Relaxed point defects in SeCa2Te (P63/mmc)

Each is one defect in a periodic cell, named by the atoms that it adds and removes. Nearby atoms may have rearranged, and its site needn't be the most stable one. Unless it was free, the lattice is the bulk crystal's, which may come from another functional.

One Se vacancy (Ca36Se17Te18), relaxed in r2SCAN+rVV10:
71
Lattice="-12.9232 0 0 6.4616 -11.1919 0 0 0 14.373" pbc="T T T"
Se -4.307 -7.461 0
Se 0 -7.461 0.001
Se 4.307 -7.461 0
Se -6.462 -3.731 -0.001
Se -2.154 -3.731 0
Se 2.154 -3.731 0
Se -8.615 0 0
Se -4.308 0 0
Ca -6.462 -8.71 1.648
Ca -10.774 -1.241 1.648
Ca -2.149 -1.241 1.648
Ca -2.155 -8.706 1.658
Ca 2.155 -8.706 1.658
Ca -8.615 -4.974 1.658
Ca -4.308 -4.974 1.658
Ca 0 -4.973 1.658
Ca -6.462 -1.244 1.658
Te -4.314 -9.952 3.586
Te 4.314 -9.952 3.586
Te 0 -9.948 3.593
Te -6.462 -6.224 3.587
Te -2.154 -6.218 3.593
Te 2.154 -6.218 3.593
Te -8.621 -2.484 3.587
Te -4.303 -2.484 3.587
Te 0 -2.48 3.586
Ca -6.462 -8.707 5.527
Ca -2.156 -8.706 5.527
Ca 2.156 -8.706 5.527
Ca -8.615 -4.974 5.525
Ca -4.308 -4.974 5.525
Ca 0 -4.972 5.527
Ca -10.771 -1.242 5.527
Ca -6.462 -1.244 5.525
Ca -2.152 -1.242 5.527
Se -4.308 -7.462 7.186
Se 0 -7.461 7.187
Se 4.308 -7.462 7.186
Se -6.462 -3.731 7.186
Se -2.154 -3.73 7.186
Se 2.154 -3.73 7.186
Se -8.616 0 7.186
Se -4.307 0 7.186
Se 0 0 7.186
Ca -4.31 -9.949 8.846
Ca 0 -9.948 8.848
Ca 4.31 -9.949 8.846
Ca -6.462 -6.22 8.846
Ca -2.153 -6.218 8.848
Ca 2.153 -6.218 8.848
Ca -8.617 -2.486 8.846
Ca -4.306 -2.486 8.846
Ca 0 -2.485 8.846
Te -6.462 -8.712 10.787
Te -2.159 -8.708 10.786
Te 2.159 -8.708 10.786
Te -8.616 -4.974 10.78
Te -4.308 -4.974 10.78
Te 0 -4.968 10.786
Te -10.775 -1.24 10.787
Te -6.462 -1.243 10.78
Te -2.148 -1.24 10.787
Ca -4.312 -9.951 12.725
Ca 4.312 -9.951 12.725
Ca 0 -9.948 12.715
Ca -6.462 -6.219 12.715
Ca -2.154 -6.218 12.715
Ca 2.154 -6.218 12.715
Ca -8.617 -2.486 12.715
Ca -4.306 -2.486 12.715
Ca 0 -2.482 12.725
